Relaxed crystal structures

Bi9I2 (P21/m), relaxed in r2SCAN+rVV10:
{"group": "P2_1/m", "cell": {"a": 13.349, "b": 4.409, "c": 15.331, "beta": 115.21}, "sites": [["Bi", "2e", 0.0047, 0.25, 0.333], ["Bi", "2e", 0.1151, 0.25, 0.8101], ["Bi", "2e", 0.1999, 0.25, 0.2813], ["Bi", "2e", 0.3061, 0.25, 0.7513], ["Bi", "2e", 0.3767, 0.25, 0.1602], ["Bi", "2e", 0.5729, 0.25, 0.1063], ["Bi", "2e", 0.6821, 0.25, 0.5719], ["Bi", "2e", 0.7421, 0.25, 0.9827], ["Bi", "2e", 0.9388, 0.25, 0.9293], ["I", "2e", 0.4849, 0.25, 0.6268], ["I", "2e", 0.8368, 0.25, 0.4657]]}

RbBi (P21/c), relaxed in r2SCAN+rVV10:
{"group": "P2_1/c", "cell": {"a": 7.431, "b": 7.408, "c": 14.001, "beta": 113.39}, "sites": [["Bi", "4e", 0.3189, 0.9103, 0.2867], ["Bi", "4e", 0.3194, 0.1762, 0.1211], ["Rb", "4e", 0.2209, 0.4106, 0.3306], ["Rb", "4e", 0.2466, 0.6738, 0.0353]]}

CsBi (P21/c), relaxed in r2SCAN+rVV10:
{"group": "P2_1/c", "cell": {"a": 7.657, "b": 7.614, "c": 14.49, "beta": 111.99}, "sites": [["Bi", "4e", 0.3282, 0.9164, 0.2854], ["Bi", "4e", 0.3303, 0.181, 0.1285], ["Cs", "4e", 0.2136, 0.4154, 0.3344], ["Cs", "4e", 0.2474, 0.6786, 0.0333]]}

Rb4BiBr3 (I41/acd), relaxed in r2SCAN+rVV10:
{"group": "I4_1/acd", "origin": 2, "cell": {"a": 27.438, "c": 6.987}, "sites": [["Bi", "16f", 0.2948, 0.5448, 0.125], ["Rb", "16f", 0.1785, 0.4285, 0.125], ["Rb", "16f", 0.0611, 0.3111, 0.125], ["Rb", "32g", 0.1899, 0.3143, 0.6931], ["Br", "16f", 0.4357, 0.6857, 0.125], ["Br", "32g", 0.1858, 0.308, 0.194]]}

Rb4BiAs3 (C2221), relaxed in r2SCAN+rVV10:
{"group": "C222_1", "cell": {"a": 14.344, "b": 24.016, "c": 6.793}, "sites": [["Rb", "4a", 0.1786, 0, 0], ["Rb", "4b", 0, 0.8838, 0.25], ["Rb", "8c", 0.0772, 0.2918, 0.5098], ["Rb", "8c", 0.1592, 0.4209, 0.1149], ["Rb", "8c", 0.1831, 0.1484, 0.2554], ["Bi", "8c", 0.0804, 0.4461, 0.6101], ["As", "4a", 0.9055, 0, 0], ["As", "4b", 0, 0.053, 0.25], ["As", "8c", 0.166, 0.2709, 0.016], ["As", "8c", 0.213, 0.2002, 0.7631]]}

Rb4BiBr3 (P3121), relaxed in r2SCAN+rVV10:
{"group": "P3_121", "cell": {"a": 12.111, "c": 6.924}, "sites": [["Bi", "3a", 0.1007, 0, "1/3"], ["Br", "3a", 0.6404, 0, "1/3"], ["Br", "6c", 0.1758, 0.507, 0.3385], ["Rb", "3b", 0.2144, 0, "5/6"], ["Rb", "3b", 0.6534, 0, "5/6"], ["Rb", "6c", 0.1755, 0.5022, 0.833]]}

BiBeI4 (P422), relaxed in r2SCAN+rVV10:
{"group": "P422", "cell": {"a": 8.197, "c": 6.789}, "sites": [["Bi", "2g", 0, 0, 0.2305], ["Be", "2e", 0.5, 0, 0], ["I", "8p", 0.3416, 0.1622, 0.235]]}

Rb2BiCl4 (I4/mcm), relaxed in r2SCAN:
{"group": "I4/mcm", "cell": {"a": 12.167, "c": 6.521}, "sites": [["Rb", "8h", 0.1663, 0.6663, 0], ["Bi", "4c", 0, 0, 0], ["Cl", "16k", 0.0746, 0.2137, 0]]}

K3BiAs2 (C2), relaxed in r2SCAN:
{"group": "C2", "cell": {"a": 21.649, "b": 11.561, "c": 6.805, "beta": 89.62}, "sites": [["Bi", "4c", 0.053, 0.105, 0.8586], ["Bi", "4c", 0.0555, 0.8814, 0.6315], ["As", "4c", 0.376, 0.0479, 0.7918], ["As", "4c", 0.3036, 0.1409, 0.0401], ["As", "4c", 0.2535, 0.0116, 0.295], ["As", "4c", 0.3279, 0.9216, 0.5337], ["K", "4c", 0.0986, 0.1596, 0.3731], ["K", "4c", 0.0891, 0.8338, 0.1294], ["K", "4c", 0.4361, 0.0584, 0.2698], ["K", "4c", 0.2942, 0.2375, 0.5362], ["K", "4c", 0.2069, 0.9751, 0.8107], ["K", "4c", 0.329, 0.8174, 0.041]]}
